Relaxed structures from a DFT study of these cases:
- a C dangling bond (backed by three Si) with added NH2 near the interface of SiO2 on the polar faces of 4H-SiC
- a C dangling bond (backed by three Si) near the interface of SiO2 on the polar faces of 4H-SiC

They can include metastable forms and reference structures, such as a clean host or a free molecule. Learned potentials proposed many of the starting structures, and made any amorphous part.

A periodic cell (C91H9NO63Si120, charge +1, net moment 1 μB), relaxed in r2SCAN:
284
Lattice="11.0972 0 0 -0.4268 11.089 0 -0.8096 0.6209 25.9901" pbc="T T T"
C 4.058 4.634 0.489
C 4.928 1.627 0.633
C 3.158 7.616 0.621
C 10.834 0.1 0.741
C 7.944 1.029 0.737
C 1.903 2.396 0.679
C 0.961 5.288 0.711
C 6.15 6.856 0.686
C 8.265 9.018 0.688
C 2.311 10.561 0.729
C 10.003 3.034 0.775
C 7.025 3.881 0.77
C 9.173 6.059 0.803
C 0.176 8.279 0.788
C 5.29 9.807 0.764
Si 2.749 5.852 1.173
Si 3.666 2.915 1.25
Si 5.738 5.129 1.293
Si 7.842 7.316 1.349
Si 4.868 8.078 1.324
Si 1.886 8.811 1.334
Si 7.019 10.308 1.264
Si 1.432 0.631 1.361
Si 6.589 2.169 1.354
Si 0.547 3.604 1.42
Si 8.722 4.314 1.391
Si -0.242 6.584 1.436
Si 9.968 9.484 1.37
Si 4.027 11.036 1.352
Si 9.615 1.349 1.495
C 2.741 5.838 3.117
C 1.46 0.676 3.231
C 6.585 2.147 3.232
C 3.61 2.896 3.154
C 5.72 5.107 3.187
C 7.867 7.314 3.226
C 4.869 8.067 3.205
C 1.896 8.804 3.217
C 9.991 9.517 3.246
C 7.023 10.305 3.181
C 4.025 11.031 3.227
C 9.592 1.381 3.323
C 0.612 3.602 3.264
C 8.727 4.35 3.256
C -0.231 6.566 3.281
Si 5.307 3.385 3.846
Si 2.337 4.127 3.826
Si 4.442 6.339 3.823
Si 1.489 7.071 3.849
Si 6.582 8.566 3.835
Si 6.162 0.422 3.859
Si 3.179 1.172 3.85
Si 0.196 1.885 3.923
Si 8.289 2.626 3.892
Si 10.428 4.846 3.899
Si 7.429 5.592 3.856
Si 9.571 7.801 3.888
Si 3.599 9.302 3.861
Si 0.61 10.022 3.871
Si 8.714 10.742 3.897
C 6.162 0.412 5.747
C 3.176 1.169 5.748
C 5.305 3.377 5.739
C 2.336 4.121 5.728
C 7.435 5.591 5.741
C 4.447 6.339 5.722
C 1.487 7.071 5.739
C 6.583 8.561 5.73
C 0.194 1.892 5.788
C 8.29 2.627 5.766
C 10.436 4.845 5.767
C 9.578 7.804 5.764
C 3.601 9.3 5.75
C 0.615 10.029 5.761
C 8.716 10.75 5.772
Si 1.476 0.665 6.405
Si 9.571 1.39 6.39
Si 6.579 2.132 6.381
Si 3.606 2.888 6.388
Si 0.634 3.624 6.385
Si 8.719 4.356 6.378
Si 5.723 5.108 6.364
Si 2.756 5.842 6.384
Si -0.222 6.577 6.375
Si 7.858 7.324 6.366
Si 4.878 8.063 6.373
Si 1.902 8.796 6.389
Si 10.004 9.529 6.4
Si 7.008 10.273 6.398
Si 4.03 11.022 6.39
C 8.726 4.356 8.248
C 5.722 5.11 8.243
C -0.217 6.58 8.246
C 7.857 7.33 8.237
C 1.475 0.668 8.289
C 9.573 1.389 8.257
C 6.576 2.125 8.258
C 3.608 2.883 8.282
C 0.639 3.626 8.258
C 2.754 5.84 8.277
C 4.881 8.062 8.263
C 1.902 8.796 8.275
C 10.007 9.534 8.279
C 7.01 10.278 8.284
C 4.029 11.019 8.283
Si 6.988 3.856 8.844
Si 9.158 6.113 8.834
Si 7.87 0.916 8.921
Si 4.878 1.65 8.944
Si 1.905 2.399 8.93
Si 10.034 3.105 8.857
Si 4.029 4.607 8.922
Si 1.048 5.345 8.917
Si 6.159 6.83 8.894
Si 3.184 7.565 8.921
Si 0.194 8.3 8.907
Si 8.292 9.044 8.909
Si 5.304 9.782 8.926
Si 2.327 10.521 8.92
Si -0.668 11.264 8.914
C 10.048 3.094 10.715
C 6.981 3.847 10.692
C 9.158 6.118 10.68
C 7.875 0.921 10.829
C 1.904 2.408 10.833
C 4.034 4.608 10.826
C 1.048 5.342 10.823
C 6.163 6.829 10.789
C 3.189 7.567 10.824
C 0.19 8.294 10.794
C 8.293 9.044 10.801
C 5.306 9.782 10.827
C 2.324 10.523 10.805
C -0.671 11.273 10.802
C 4.877 1.649 10.869
Si 8.729 4.353 11.114
Si 1.469 0.674 11.419
Si 5.768 5.091 11.399
Si -0.261 6.56 11.408
Si 7.878 7.298 11.4
Si 1.893 8.798 11.429
Si 10.011 9.542 11.407
Si 7.017 10.278 11.449
Si 9.584 1.425 11.462
Si 6.603 2.162 11.46
Si 3.598 2.9 11.507
Si 0.601 3.621 11.466
Si 2.761 5.843 11.464
Si 4.898 8.059 11.472
Si 4.019 10.996 11.486
C 8.736 4.337 12.837
C 1.475 0.676 13.274
C 5.813 5.079 13.279
C -0.287 6.533 13.309
C 7.898 7.27 13.296
C 1.876 8.795 13.303
C 10.014 9.558 13.276
C 7.019 10.278 13.336
C 9.583 1.452 13.439
C 6.617 2.174 13.391
C 0.563 3.625 13.419
C 2.781 5.858 13.369
C 4.917 8.053 13.414
C 4.018 10.979 13.406
C 3.581 2.919 13.468
Si 7.634 5.437 13.812
Si 8.353 2.878 13.895
Si 10.193 4.792 13.866
Si 4.552 6.297 13.935
Si 1.419 7.072 13.91
Si 9.594 7.814 13.862
Si 0.616 10.044 13.899
Si 8.727 10.777 13.942
Si 6.167 0.425 13.973
Si 3.163 1.145 13.971
Si 0.225 1.873 14.004
Si 5.346 3.41 13.973
Si 6.66 8.526 13.977
Si 3.555 9.215 14.042
Si 2.246 4.193 14.052
C 8.716 4.406 15.162
H 1.259 7.145 15.357
O 9.537 7.949 15.494
O 0.673 10.212 15.546
O 6.055 0.426 15.589
O 2.961 1.027 15.604
O 5.51 3.62 15.606
O 4.792 6.162 15.565
O 6.987 8.567 15.611
O 8.733 10.524 15.575
O 0.432 1.66 15.665
O 1.999 4.476 15.671
O 3.331 8.94 15.66
Si 8.486 9.013 16.145
Si 1.535 0.545 16.233
H 8.696 4.448 16.248
Si 5.19 4.911 16.532
Si 6.227 0.742 17.149
H 10.409 1.743 17.09
Si 2.406 5.131 17.105
O 2.447 6.747 17.107
Si 3.088 8.242 17.119
O 7.452 1.783 17.31
O 3.886 4.567 17.425
O 6.284 5.279 17.66
O 8.759 8.968 17.713
O 4.892 1.448 17.756
O 4.55 8.175 17.795
O 1.23 11.506 17.835
O 6.09 10.403 17.876
O 10.023 1.526 17.951
O 2.103 9.105 18.074
O 1.506 4.576 18.334
Si 8.613 2.152 18.372
O 8.736 3.773 18.514
Si 5.587 9.062 18.643
O 8.963 6.484 18.696
Si 8.398 7.987 18.941
Si 1.491 10.326 18.942
O 6.787 8.061 19.056
Si 4.573 2.211 19.152
O 3.008 2.593 19.289
Si 5.895 5.038 19.256
O 5.503 3.482 19.422
Si 8.713 5.078 19.474
Si 1.896 3.693 19.646
H 4.845 5.932 19.735
O 0.079 10.008 19.655
O 8.168 1.452 19.768
O 4.864 9.55 19.993
O 7.243 5.23 20.137
O 0.543 2.987 20.198
O 2.514 10.672 20.175
O 4.986 1.162 20.305
O 9.057 8.581 20.282
O 9.816 4.87 20.637
Si 4.066 10.763 20.672
Si -0.996 9.689 20.812
O 2.444 4.645 20.879
Si 8.683 1.162 21.261
Si -0.512 3.596 21.274
O 9.272 10.987 21.311
O 9.533 2.472 21.728
O 1.051 6.694 21.75
O -0.229 9.026 22.086
O 7.374 0.918 22.205
Si 1.652 5.245 22.157
O 4.52 10.67 22.233
O 0.414 4.207 22.498
Si 0.18 7.627 22.747
Si 5.641 11.522 23.049
O 9.946 6.782 23.183
O 2.504 5.479 23.529
O 5.278 1.601 23.815
O 8.814 4.452 24.099
O 1.113 7.866 24.059
O 4.09 3.688 24.218
O 2.699 1.505 24.309
O 9.709 2.01 24.306
O 5.1 5.974 24.291
O 3.911 8.136 24.262
O 6.661 8.242 24.26
O 2.346 10.061 24.306
O 8.714 10.336 24.319
O 6.167 10.659 24.304
O -0.004 11.298 24.313
Si 9.551 5.884 24.453
Si 3.701 5.176 24.591
Si 4.111 2.186 24.729
H 0.265 2.752 24.714
H 1.415 3.991 24.828
Si 5.315 7.503 24.807
Si 2.417 8.517 24.758
Si 7.304 9.657 24.824
Si 1.507 11.292 24.871
Si 9.607 11.595 24.869
Si 8.747 3.116 25.041
O 7.413 2.138 25.33
N 0.958 3.219 25.296
O -0.128 5.692 25.286
O 8.517 6.763 25.344
H 6.246 4.49 25.665
H -0.657 8.846 25.683
H 4.452 10.436 25.661

A periodic cell (C91H9NO63Si120, charge +2), relaxed in r2SCAN:
284
Lattice="11.0972 0 0 -0.4268 11.089 0 -0.8096 0.6209 25.9901" pbc="T T T"
C 4.062 4.641 0.484
C 4.927 1.629 0.628
C 1.915 2.408 0.646
C 3.158 7.621 0.617
C 10.83 0.099 0.737
C 7.939 1.028 0.731
C 0.964 5.271 0.692
C 6.151 6.859 0.682
C 8.265 9.019 0.685
C 2.309 10.573 0.722
C 9.996 3.028 0.773
C 7.021 3.881 0.766
C 9.176 6.055 0.793
C 0.178 8.275 0.784
C 5.286 9.81 0.761
Si 3.67 2.927 1.244
Si 2.754 5.858 1.17
Si 5.738 5.136 1.29
Si 7.839 7.321 1.345
Si 4.867 8.082 1.322
Si 1.885 8.816 1.333
Si 7.014 10.309 1.261
Si 1.419 0.631 1.363
Si 6.585 2.171 1.353
Si 0.519 3.607 1.432
Si 8.715 4.315 1.389
Si -0.25 6.589 1.44
Si 9.963 9.483 1.369
Si 4.025 11.042 1.351
Si 9.607 1.345 1.496
C 3.607 2.898 3.148
C 2.739 5.84 3.113
C 1.457 0.681 3.229
C 6.582 2.147 3.23
C 5.719 5.108 3.184
C 7.868 7.313 3.223
C 4.868 8.068 3.203
C 1.895 8.807 3.214
C 9.99 9.517 3.244
C 7.021 10.305 3.178
C 4.023 11.033 3.224
C 9.588 1.38 3.322
C 0.609 3.6 3.264
C 8.725 4.351 3.254
C -0.23 6.564 3.278
Si 3.179 1.174 3.848
Si 5.304 3.386 3.845
Si 2.338 4.13 3.825
Si 4.441 6.341 3.821
Si 1.49 7.074 3.849
Si 6.579 8.567 3.834
Si 6.16 0.423 3.858
Si 0.189 1.883 3.928
Si 8.284 2.626 3.893
Si 10.421 4.849 3.901
Si 7.426 5.593 3.856
Si 9.567 7.804 3.889
Si 3.599 9.304 3.859
Si 0.608 10.023 3.871
Si 8.71 10.742 3.897
C 6.161 0.412 5.746
C 3.175 1.171 5.746
C 5.303 3.377 5.736
C 2.334 4.123 5.727
C 7.434 5.592 5.74
C 4.445 6.34 5.719
C 1.486 7.072 5.737
C 6.583 8.561 5.728
C 3.6 9.301 5.749
C 0.192 1.893 5.79
C 8.288 2.627 5.765
C 10.435 4.846 5.766
C 9.578 7.804 5.763
C 0.614 10.031 5.76
C 8.715 10.75 5.772
Si 1.476 0.666 6.406
Si 9.569 1.391 6.392
Si 6.577 2.132 6.38
Si 3.605 2.889 6.388
Si 0.633 3.624 6.388
Si 8.717 4.356 6.378
Si 5.721 5.108 6.364
Si 2.756 5.843 6.384
Si -0.221 6.578 6.376
Si 7.857 7.324 6.366
Si 4.877 8.064 6.372
Si 1.902 8.798 6.388
Si 10.004 9.53 6.4
Si 7.006 10.273 6.398
Si 4.029 11.023 6.39
C 8.726 4.356 8.248
C 5.721 5.11 8.241
C -0.217 6.58 8.245
C 7.857 7.331 8.236
C 1.474 0.669 8.289
C 9.571 1.389 8.258
C 6.575 2.125 8.258
C 3.607 2.884 8.282
C 0.639 3.627 8.259
C 2.753 5.841 8.276
C 4.881 8.063 8.262
C 1.901 8.797 8.274
C 10.007 9.534 8.278
C 7.009 10.278 8.284
C 4.029 11.02 8.282
Si 6.986 3.855 8.844
Si 9.157 6.113 8.834
Si 7.869 0.915 8.924
Si 4.877 1.649 8.945
Si 1.906 2.399 8.932
Si 10.034 3.105 8.86
Si 4.029 4.606 8.924
Si 1.049 5.345 8.919
Si 6.159 6.83 8.895
Si 3.185 7.565 8.921
Si 0.195 8.3 8.908
Si 8.292 9.045 8.909
Si 5.304 9.782 8.927
Si 2.328 10.521 8.921
Si -0.667 11.264 8.916
C 10.048 3.094 10.72
C 6.98 3.847 10.691
C 9.158 6.119 10.679
C 7.874 0.921 10.829
C 1.904 2.409 10.833
C 4.034 4.609 10.826
C 1.048 5.342 10.825
C 6.162 6.829 10.787
C 3.189 7.567 10.823
C 0.19 8.295 10.794
C 8.293 9.044 10.8
C 5.306 9.783 10.827
C 2.323 10.523 10.805
C -0.672 11.274 10.803
C 4.876 1.65 10.869
Si 8.724 4.358 11.116
Si 1.468 0.675 11.423
Si 5.766 5.094 11.402
Si -0.263 6.562 11.413
Si 7.876 7.301 11.402
Si 1.892 8.8 11.433
Si 10.008 9.543 11.411
Si 9.582 1.425 11.47
Si 6.601 2.163 11.465
Si 3.597 2.902 11.513
Si 0.6 3.623 11.473
Si 2.76 5.845 11.469
Si 4.897 8.061 11.476
Si 7.015 10.279 11.453
Si 4.017 10.998 11.491
C 8.742 4.332 12.839
C 1.477 0.675 13.275
C 5.816 5.076 13.278
C -0.286 6.532 13.311
C 7.901 7.267 13.295
C 1.877 8.794 13.304
C 10.016 9.556 13.277
C 7.02 10.276 13.337
C 9.584 1.449 13.441
C 6.619 2.173 13.393
C 0.566 3.624 13.42
C 2.784 5.857 13.37
C 4.92 8.052 13.413
C 4.019 10.977 13.407
C 3.583 2.919 13.469
Si 7.634 5.437 13.817
Si 8.353 2.877 13.902
Si 10.194 4.793 13.872
Si 4.554 6.297 13.941
Si 1.419 7.072 13.916
Si 9.594 7.815 13.868
Si 0.617 10.044 13.905
Si 8.727 10.776 13.948
Si 6.167 0.424 13.98
Si 3.163 1.146 13.977
Si 0.226 1.872 14.012
Si 5.347 3.411 13.98
Si 6.661 8.526 13.983
Si 3.555 9.214 14.049
Si 2.247 4.194 14.06
C 8.714 4.408 15.164
H 1.257 7.145 15.362
O 9.537 7.948 15.496
O 0.673 10.213 15.548
O 6.055 0.424 15.592
O 2.962 1.026 15.606
O 5.514 3.622 15.608
O 4.797 6.16 15.566
O 6.99 8.565 15.612
O 8.734 10.522 15.578
O 0.435 1.661 15.668
O 1.996 4.478 15.673
O 3.331 8.937 15.661
Si 1.537 0.545 16.241
H 8.692 4.452 16.25
Si 8.487 9.012 16.153
Si 5.191 4.911 16.539
H 10.419 1.752 17.106
Si 2.404 5.131 17.111
O 2.447 6.746 17.105
Si 3.089 8.24 17.126
Si 6.232 0.738 17.155
O 7.457 1.779 17.307
O 3.884 4.564 17.424
O 6.285 5.28 17.664
O 8.761 8.966 17.719
O 4.897 1.443 17.761
O 4.553 8.172 17.795
O 1.23 11.507 17.84
O 6.096 10.397 17.875
O 10.025 1.522 17.96
O 2.104 9.106 18.075
O 1.504 4.572 18.336
Si 8.614 2.152 18.373
O 8.738 3.773 18.509
Si 5.59 9.059 18.646
O 8.967 6.483 18.696
Si 8.399 7.984 18.947
Si 1.491 10.324 18.947
O 6.788 8.056 19.06
Si 4.577 2.209 19.156
O 3.011 2.59 19.288
Si 5.899 5.037 19.263
O 5.506 3.48 19.422
Si 8.716 5.077 19.472
Si 1.899 3.687 19.646
H 4.848 5.93 19.742
O 0.079 10.004 19.656
O 8.164 1.456 19.77
O 4.864 9.55 19.993
O 7.249 5.227 20.141
O 0.548 2.98 20.202
O 2.513 10.671 20.18
O 4.987 1.161 20.312
O 9.057 8.578 20.289
O 9.822 4.867 20.634
Si 4.066 10.761 20.672
Si -0.997 9.689 20.811
O 2.446 4.643 20.877
Si 8.685 1.163 21.259
Si -0.509 3.593 21.272
O 9.273 10.989 21.312
O 9.535 2.472 21.732
O 1.058 6.699 21.746
Si 1.653 5.246 22.149
O -0.231 9.03 22.091
O 7.379 0.916 22.21
O 4.519 10.666 22.236
O 0.414 4.212 22.498
Si 0.186 7.63 22.739
Si 5.641 11.52 23.043
O 9.956 6.775 23.181
O 2.505 5.482 23.525
O 5.283 1.601 23.814
O 8.804 4.451 24.1
O 1.111 7.865 24.062
O 4.089 3.691 24.22
O 2.698 1.512 24.303
O 9.705 2.012 24.308
O 5.107 5.976 24.288
O 3.912 8.137 24.26
O 6.67 8.237 24.261
O 2.348 10.065 24.306
O 8.715 10.333 24.317
O 6.163 10.657 24.305
O -0.006 11.299 24.308
Si 9.552 5.876 24.439
Si 3.705 5.182 24.579
Si 4.115 2.187 24.72
H 0.222 2.787 24.724
Si 2.417 8.52 24.75
H 1.501 3.896 24.769
Si 5.317 7.505 24.8
Si 7.304 9.658 24.817
Si 1.506 11.298 24.859
Si 9.606 11.593 24.859
Si 8.737 3.112 25.035
O 7.407 2.134 25.331
N 0.951 3.223 25.287
O -0.125 5.679 25.291
O 8.538 6.769 25.344
H 6.243 4.49 25.661
H -0.656 8.841 25.679
H 4.449 10.439 25.657

A periodic cell (C91H9NO63Si120, charge +2), relaxed in r2SCAN:
284
Lattice="11.0972 0 0 -0.4268 11.089 0 -0.8096 0.6209 25.9901" pbc="T T T"
C 4.062 4.652 0.488
C 4.927 1.639 0.633
C 3.158 7.632 0.621
C 10.83 0.109 0.741
C 7.939 1.038 0.735
C 1.915 2.418 0.65
C 0.964 5.282 0.696
C 6.151 6.869 0.686
C 8.264 9.03 0.689
C 2.309 10.584 0.725
C 9.996 3.038 0.776
C 7.021 3.891 0.769
C 9.176 6.065 0.797
C 0.178 8.286 0.788
C 5.286 9.82 0.764
Si 3.67 2.937 1.249
Si 2.754 5.869 1.174
Si 5.738 5.146 1.294
Si 7.839 7.332 1.349
Si 4.867 8.092 1.325
Si 1.885 8.827 1.336
Si 7.014 10.319 1.265
Si 1.419 0.641 1.367
Si 6.585 2.181 1.357
Si 0.519 3.617 1.436
Si 8.715 4.325 1.393
Si -0.25 6.599 1.444
Si 9.963 9.494 1.372
Si 4.025 11.052 1.354
Si 9.607 1.355 1.5
C 2.739 5.85 3.117
C 1.457 0.691 3.233
C 6.582 2.158 3.234
C 3.607 2.909 3.152
C 5.719 5.119 3.188
C 7.867 7.324 3.227
C 4.868 8.079 3.206
C 1.895 8.818 3.218
C 9.99 9.527 3.247
C 7.021 10.316 3.182
C 4.023 11.044 3.228
C 9.588 1.39 3.326
C 0.609 3.61 3.268
C 8.725 4.361 3.257
C -0.23 6.574 3.282
Si 5.304 3.397 3.849
Si 2.338 4.14 3.829
Si 4.441 6.351 3.825
Si 6.579 8.577 3.837
Si 6.16 0.433 3.862
Si 3.179 1.185 3.852
Si 0.189 1.893 3.931
Si 8.284 2.637 3.897
Si 10.421 4.859 3.905
Si 7.426 5.604 3.86
Si 1.49 7.085 3.853
Si 9.567 7.814 3.893
Si 3.599 9.315 3.863
Si 0.607 10.033 3.875
Si 8.71 10.752 3.901
C 6.161 0.423 5.75
C 3.175 1.181 5.749
C 5.304 3.388 5.74
C 2.334 4.133 5.731
C 7.434 5.602 5.744
C 4.445 6.35 5.723
C 1.486 7.082 5.741
C 6.583 8.571 5.732
C 0.192 1.903 5.794
C 8.288 2.638 5.769
C 10.435 4.856 5.77
C 9.578 7.814 5.766
C 3.6 9.311 5.752
C 0.615 10.041 5.763
C 8.715 10.76 5.775
Si 1.476 0.676 6.41
Si 9.569 1.401 6.396
Si 6.577 2.142 6.384
Si 3.605 2.899 6.392
Si 0.633 3.635 6.391
Si 8.717 4.367 6.382
Si 5.721 5.118 6.367
Si 2.756 5.853 6.388
Si -0.221 6.589 6.379
Si 7.857 7.335 6.37
Si 4.877 8.075 6.375
Si 1.902 8.808 6.392
Si 10.004 9.541 6.404
Si 7.006 10.284 6.402
Si 4.029 11.033 6.394
C 5.721 5.121 8.245
C -0.217 6.59 8.249
C 7.857 7.342 8.24
C 1.474 0.679 8.293
C 9.571 1.4 8.262
C 6.575 2.135 8.261
C 3.607 2.894 8.286
C 0.639 3.637 8.263
C 8.726 4.367 8.252
C 2.753 5.851 8.28
C 4.881 8.073 8.266
C 1.901 8.807 8.277
C 10.007 9.545 8.282
C 7.009 10.288 8.288
C 4.029 11.03 8.286
Si 6.986 3.865 8.847
Si 9.157 6.124 8.838
Si 7.869 0.925 8.927
Si 4.877 1.66 8.949
Si 1.906 2.409 8.936
Si 10.034 3.115 8.864
Si 4.029 4.617 8.927
Si 1.049 5.355 8.923
Si 6.159 6.84 8.898
Si 3.185 7.575 8.925
Si 0.195 8.311 8.912
Si 8.292 9.055 8.913
Si 5.304 9.793 8.93
Si 2.328 10.531 8.925
Si -0.667 11.274 8.919
C 10.048 3.104 10.723
C 6.981 3.857 10.695
C 9.159 6.129 10.683
C 7.875 0.932 10.833
C 1.904 2.419 10.837
C 4.034 4.619 10.83
C 1.048 5.352 10.828
C 6.162 6.84 10.791
C 3.189 7.578 10.827
C 0.19 8.305 10.798
C 8.293 9.055 10.804
C 5.306 9.793 10.831
C 2.324 10.533 10.809
C -0.671 11.284 10.807
C 4.876 1.66 10.873
Si 8.724 4.368 11.12
Si 1.468 0.686 11.427
Si 5.766 5.104 11.406
Si -0.262 6.572 11.417
Si 7.876 7.311 11.406
Si 1.892 8.81 11.437
Si 10.008 9.553 11.415
Si 9.582 1.436 11.474
Si 6.601 2.174 11.468
Si 3.597 2.912 11.517
Si 0.6 3.633 11.477
Si 2.76 5.855 11.473
Si 4.897 8.072 11.48
Si 7.016 10.289 11.457
Si 4.018 11.008 11.495
C 8.742 4.342 12.842
C 1.477 0.685 13.279
C 5.817 5.087 13.282
C -0.286 6.542 13.315
C 7.901 7.277 13.299
C 1.878 8.804 13.308
C 10.016 9.566 13.28
C 7.021 10.287 13.341
C 9.584 1.46 13.445
C 6.619 2.183 13.397
C 0.566 3.634 13.424
C 2.784 5.868 13.374
C 4.92 8.062 13.418
C 4.019 10.987 13.411
C 3.583 2.929 13.473
Si 7.634 5.448 13.821
Si 8.353 2.887 13.906
Si 10.194 4.803 13.876
Si 4.554 6.308 13.945
Si 1.419 7.082 13.92
Si 9.594 7.825 13.872
Si 0.617 10.055 13.909
Si 6.167 0.435 13.984
Si 3.163 1.156 13.981
Si 0.226 1.883 14.015
Si 5.347 3.421 13.983
Si 6.661 8.536 13.987
Si 8.727 10.787 13.952
Si 2.247 4.205 14.064
Si 3.556 9.225 14.053
C 8.714 4.419 15.168
H 1.258 7.156 15.366
O 9.537 7.959 15.5
O 6.056 0.434 15.596
O 2.962 1.036 15.61
O 5.514 3.633 15.612
O 4.798 6.171 15.57
O 6.99 8.575 15.616
O 0.673 10.224 15.552
O 8.734 10.533 15.582
O 0.436 1.671 15.672
O 1.996 4.488 15.677
O 3.331 8.947 15.666
Si 1.537 0.556 16.245
Si 8.488 9.023 16.157
H 8.693 4.462 16.253
Si 5.192 4.922 16.543
H 10.419 1.764 17.11
Si 2.404 5.141 17.115
O 2.447 6.757 17.109
Si 3.089 8.251 17.13
Si 6.232 0.749 17.159
O 7.459 1.79 17.31
O 3.884 4.575 17.428
O 6.285 5.29 17.668
O 8.761 8.978 17.723
O 1.658 0.428 17.844
O 4.898 1.456 17.763
O 4.552 8.184 17.8
O 6.095 10.408 17.88
O 10.026 1.534 17.964
O 2.103 9.116 18.079
O 1.504 4.583 18.34
Si 8.614 2.163 18.378
O 8.738 3.784 18.513
O 8.967 6.494 18.699
Si 5.59 9.069 18.65
Si 8.4 7.995 18.951
Si 1.491 10.335 18.951
O 6.789 8.067 19.063
Si 4.577 2.22 19.16
O 3.012 2.6 19.293
Si 5.899 5.048 19.267
O 5.506 3.491 19.428
Si 8.717 5.087 19.476
Si 1.899 3.698 19.65
H 4.849 5.941 19.746
O 0.079 10.017 19.661
O 8.164 1.467 19.774
O 4.866 9.559 19.998
O 7.249 5.238 20.145
O 0.549 2.99 20.206
O 2.514 10.681 20.183
O 4.988 1.171 20.314
O 9.058 8.589 20.292
O 9.822 4.878 20.638
Si 4.067 10.772 20.676
Si -0.998 9.7 20.816
O 2.447 4.654 20.881
Si 8.684 1.174 21.263
Si -0.509 3.604 21.276
O 9.271 10.999 21.317
O 9.535 2.482 21.736
O 1.058 6.71 21.75
O -0.231 9.041 22.095
O 7.379 0.929 22.215
Si 1.653 5.257 22.153
O 4.519 10.678 22.24
O 0.414 4.223 22.502
Si 0.185 7.641 22.743
Si 5.642 11.531 23.047
O 9.955 6.786 23.185
O 2.506 5.494 23.529
O 5.283 1.612 23.819
O 8.804 4.462 24.104
O 1.11 7.876 24.066
O 4.088 3.702 24.224
O 2.699 1.522 24.306
O 9.705 2.022 24.311
O 5.107 5.986 24.292
O 3.911 8.146 24.265
O 6.669 8.248 24.265
O 2.348 10.076 24.31
O 8.716 10.343 24.321
O 6.164 10.668 24.308
O -0.006 11.309 24.312
Si 9.551 5.886 24.443
Si 3.705 5.193 24.583
Si 4.114 2.197 24.724
H 0.223 2.797 24.728
H 1.503 3.904 24.773
Si 5.317 7.515 24.803
Si 2.417 8.53 24.754
Si 7.304 9.668 24.821
Si 1.506 11.309 24.863
Si 9.607 11.604 24.863
Si 8.737 3.122 25.038
O 7.407 2.144 25.334
N 0.952 3.232 25.291
O -0.125 5.69 25.295
O 8.538 6.779 25.348
H 6.243 4.501 25.665
H -0.656 8.852 25.683
H 4.449 10.449 25.661
